Relaxed structures from a DFT study of O on N's site in a stack of amorphous HfO2 between TaN(001) electrodes with 4.8 more O per nm²

They can include metastable forms and reference structures, such as a clean host or a free molecule. Learned potentials proposed many of the starting structures, and made any amorphous part.

A periodic cell (Hf57N64O127Ta65), relaxed in r2SCAN:
313
Lattice="11.2093 0 0 0 11.2093 0 -0.2153 0.2225 28.7962" pbc="T T T"
Ta 10.699 0.148 0.042
N 5.768 1.359 0.049
Ta 7.056 6.251 0.04
Ta 3.603 1.155 0.06
Ta 7.824 1.936 0.083
Ta 0.984 2.791 0.132
Ta 5.444 3.617 0.07
Ta 9.648 4.312 0.145
Ta 1.892 9.777 0.083
N 4.067 10.175 0.115
N 8.311 10.802 0.108
N 3.204 3.252 0.177
N 0.525 4.906 0.228
N 4.98 5.754 0.159
N 9.202 6.63 0.245
N 6.799 8.348 0.204
N 10.959 9.24 0.182
N 2.279 7.645 0.265
N 2.789 5.442 1.557
N 0.141 7.082 2.044
N 6.144 10.401 1.982
Ta 1.528 0.535 2.094
Ta 10.188 2.394 2.089
Ta 7.58 3.993 2.061
N 4.514 7.994 2.143
N 3.626 1.276 2.156
N 8.926 8.788 2.151
N 10.498 0.149 2.347
Ta 5.834 1.349 2.299
N 8.031 1.802 2.266
Ta 3.122 3.473 2.309
N 5.377 3.575 2.252
N 7.002 6.126 2.325
N 2.015 9.536 2.27
Ta 4.028 10.263 2.267
Ta 8.249 10.813 2.275
N 1.091 2.767 2.411
Ta 0.787 5.017 2.352
Ta 4.768 5.754 2.382
Ta 9.154 6.659 2.37
Ta 2.361 7.362 2.374
Ta 6.765 8.343 2.369
Ta 11.097 9.232 2.364
N 9.762 4.512 2.452
N 1.573 0.654 4.313
Ta 3.714 0.945 4.286
N 10.027 2.233 4.311
N 7.46 4.02 4.328
Ta 0.343 7.092 4.306
Ta 6.265 10.63 4.303
Ta 7.847 1.825 4.429
Ta 5.192 3.714 4.404
Ta 4.459 7.799 4.379
Ta 8.703 8.635 4.438
Ta 1.799 9.736 4.442
N 8.495 10.876 4.441
N 3.106 3.103 4.535
Ta 2.782 5.372 4.533
N 9.48 6.564 4.503
N 4.066 10.012 4.542
Ta 10.652 0.164 4.618
N 5.709 1.576 4.58
N 0.596 4.91 4.564
N 5.084 5.81 4.608
Ta 7.238 6.258 4.561
N 6.5 8.423 4.583
N 10.838 9.157 4.555
Ta 0.965 2.696 4.657
Ta 9.669 4.406 4.672
N 2.385 7.627 4.672
N 5.502 3.655 6.549
N 6.142 10.639 6.497
Ta 1.35 0.666 6.615
N 3.546 1.038 6.552
N 7.879 1.804 6.581
Ta 10.046 2.461 6.608
Ta 7.685 4.042 6.59
Ta 9.192 6.731 6.639
N 0.16 7.082 6.624
N 1.988 9.79 6.647
Ta 8.262 10.774 6.614
Ta 3.247 3.285 6.738
Ta 0.573 4.814 6.718
N 2.605 5.483 6.68
N 4.508 7.84 6.722
N 8.84 8.771 6.677
Ta 11.042 9.324 6.717
Ta 5.67 1.55 6.844
Ta 4.749 5.634 6.773
N 7.002 6.203 6.777
Ta 6.633 8.473 6.769
N 10.362 0.249 6.898
Ta 2.273 7.641 6.918
Ta 4.13 10.051 6.867
N 1.033 2.778 6.993
N 9.709 4.641 7.059
Ta 7.937 2.153 8.731
N 10.005 2.384 8.717
N 8.308 10.875 8.711
N 1.46 0.559 8.761
Ta 3.752 1.1 8.843
Ta 5.251 3.492 8.779
N 7.514 4.148 8.796
N 9.237 6.84 8.835
Ta 6.243 10.359 8.786
N 3.027 3.096 8.9
N 0.592 5.132 8.868
Ta 2.693 5.182 8.882
O 4.897 5.744 8.915
Ta 7.266 6.235 8.931
Ta 0.401 7.318 8.921
N 10.845 9.258 8.943
Ta 1.949 9.632 8.945
N 5.945 1.379 9.034
N 6.712 8.264 8.989
N 2.516 7.414 9.096
Ta 4.441 8.108 9.136
N 4.03 10.174 9.118
Ta 10.292 11.188 9.108
Ta 9.826 4.567 9.332
Ta 0.762 2.447 9.378
Ta 8.697 8.787 9.671
O 10.915 1.008 10.66
O 7.949 2.19 10.777
O 5.176 3.406 10.842
O 10.904 3.59 10.796
O 7.051 5.88 10.846
O 6.135 10.487 10.832
O 2.556 4.839 10.881
O 9.373 10.288 10.861
O 4.027 1.058 10.953
O 9.805 5.624 11.039
O 0.683 7.255 11.026
O 4.546 8.266 11.028
O 2.125 9.832 11.03
O 1.715 2.19 11.08
Hf 6.114 1.229 11.297
O 8.44 8.139 11.486
Hf 4.139 10.133 11.691
Hf 0.703 5.31 11.844
Hf 3.244 3.148 11.912
Hf 6.213 4.639 12.132
Hf 0.793 0.863 12.398
Hf 1.302 8.546 12.524
Hf 8.844 2.351 12.587
Hf 8.89 6.392 12.623
O 0.096 10.209 12.667
Hf 9.199 9.759 12.816
O 7.924 0.545 12.88
O 6.421 2.675 12.946
O 8.23 4.318 12.917
O 5.286 0.217 12.989
O 4.427 4.652 13.024
O 2.585 1.346 13.239
O 1.865 4.058 13.165
O 1.725 6.622 13.291
O 10.285 7.925 13.254
O 10.599 1.844 13.396
O 3.167 9.305 13.351
O 10.653 5.403 13.452
O 6.791 6.158 13.455
O 7.715 8.885 14.16
Hf 6.348 1.208 14.377
Hf 3.047 5.164 14.454
O 4.316 6.918 14.579
O 8.47 2.455 14.702
O 9.681 10.622 14.662
O 1.148 8.598 14.806
O 8.843 6.15 14.937
Hf -0.098 6.767 14.903
Hf 6.299 7.527 14.862
Hf 7.603 4.4 15.018
O 3.437 3.144 15.071
O 0.766 0.498 15.199
Hf 2.714 1.149 15.23
Hf 3.233 8.436 15.349
O 4.67 0.718 15.502
Hf 10.038 1.399 15.571
O 5.161 9.156 15.672
O 6.249 3.016 15.85
O 1.735 6.239 15.783
O 7.183 11.276 15.763
O 10.054 8.26 16.02
Hf 8.427 9.67 16.03
O 6.393 5.823 16.076
Hf 0.394 9.901 16.141
O -0.078 2.887 16.299
O 2.63 10.258 16.414
O 7.391 7.988 16.644
O 3.785 5.077 16.715
Hf 4.419 3.179 16.893
O 8.496 4.336 16.869
O 10.706 5.737 16.94
Hf 8.754 6.474 16.985
Hf 5.52 10.709 16.999
O 9.921 10.78 17.031
O 2.782 1.926 17.121
O 3.547 7.593 17.245
O 9.035 1.819 17.466
O 5.499 1.522 17.812
Hf 10.406 3.869 17.807
Hf 2.122 6.12 17.81
Hf 5.29 6.337 17.86
O 0.892 8.881 17.868
O 7.224 10.091 17.915
O 0.899 0.45 17.986
Hf 7.307 2.694 18.066
O 5.789 4.224 18.352
O 1.332 4.261 18.425
O 9.458 7.572 18.523
Hf 2.342 10.28 18.644
O 7.368 6.266 18.658
Hf 1.773 2.234 18.807
O 4.479 10.552 18.768
Hf 10.252 0.266 18.953
O 3.765 5.846 19.135
O 5.6 8.018 19.142
O 10.971 2.332 19.21
O 3.708 3.02 19.151
Hf 7.631 8.479 19.174
O 8.574 3.654 19.341
O 1.043 6.745 19.485
Hf 10.97 8.369 19.557
O 9.324 9.771 19.601
Hf 4.742 1.275 19.793
O 6.816 1.625 19.801
O 2.695 0.776 19.905
O 0.597 10.256 20.013
O 10.356 4.968 20.247
O 2.814 9.022 20.158
O 9.198 1.145 20.448
Hf 4.533 4.431 20.363
Hf 8.216 5.386 20.404
Hf 4.785 9.071 20.776
O 8.349 7.325 20.852
Hf 10.054 2.916 21.015
O 7 9.461 20.979
Hf 1.12 5.381 21.063
O 6.343 4.869 21.208
Hf 7.487 0.359 21.293
O 5.304 11.26 21.339
O 0.967 3.225 21.38
O 4.851 2.681 21.49
O 3.115 4.98 21.635
O 10.954 8.429 21.68
O 4.765 7.435 21.832
Hf 1.638 9.619 21.879
O 8.619 4.17 22.107
O 1.916 7.15 22.116
Hf 8.603 8.614 22.4
O 3.555 9.956 22.38
O 8.914 10.626 22.439
O 0.845 11.302 22.598
O 7.198 1.688 22.706
O 10.345 1.921 22.718
O 0.089 5.385 22.746
Hf 6.284 3.495 22.85
Hf 3.696 6.423 23.136
O 9.38 6.922 23.19
Hf 4.423 0.316 23.307
Hf 1.042 2.389 23.327
Hf 0.319 7.368 23.492
Hf 9.434 4.914 23.846
Hf 10.35 11.151 23.75
O 2.809 1.413 23.924
O 4.799 4.726 23.858
O 7.405 8.434 24.015
O 1.492 9.042 23.963
O 6.203 10.851 24.001
O 10.059 9.082 24.202
O 5.266 2.149 24.334
O 2.096 3.843 24.343
O 7.545 3.497 24.54
O 4.536 7.954 24.529
O 2.129 6.637 24.62
O 10.746 3.569 24.651
O 9.017 1.012 24.828
O 0.472 1.124 25.002
O 8.072 5.856 24.975
O 3.746 10.448 25.005
Hf 7.079 1.338 25.064
O 10.685 6.275 25.089
Hf 8.956 7.669 25.326
Hf 6.039 9.296 25.307
Hf 3.888 3.435 25.375
Hf 2.837 8.44 25.499
Hf 0.956 4.912 25.717
Hf 2.242 0.405 25.778
Hf 10.029 2.274 26.318
Hf 7.351 4.53 26.387
O 7.828 8.983 26.507
O 6.319 11.19 26.513
O 2.848 4.751 26.588
O 3.362 1.747 26.677
O 7.789 2.276 26.782
O 5.362 3.837 26.754
O 9.371 4.367 26.827
O 1.877 9.866 26.784
O 0.614 3.218 26.906
O 10.277 0.367 26.968
O 6.794 6.435 26.962
O 1.013 6.536 27.096
O 3.49 7.285 27.081
O 10.009 8.012 27.061
O 5.063 9.141 27.09
Ta 2.596 5.872 28.281
Ta 8.652 8.948 28.354
Ta 5.967 10.59 28.372
N 1.327 0.95 28.574
N 9.785 2.422 28.645
N 7.301 4.329 28.614
Ta -0.067 7.298 28.615
Ta 4.326 8.154 28.703
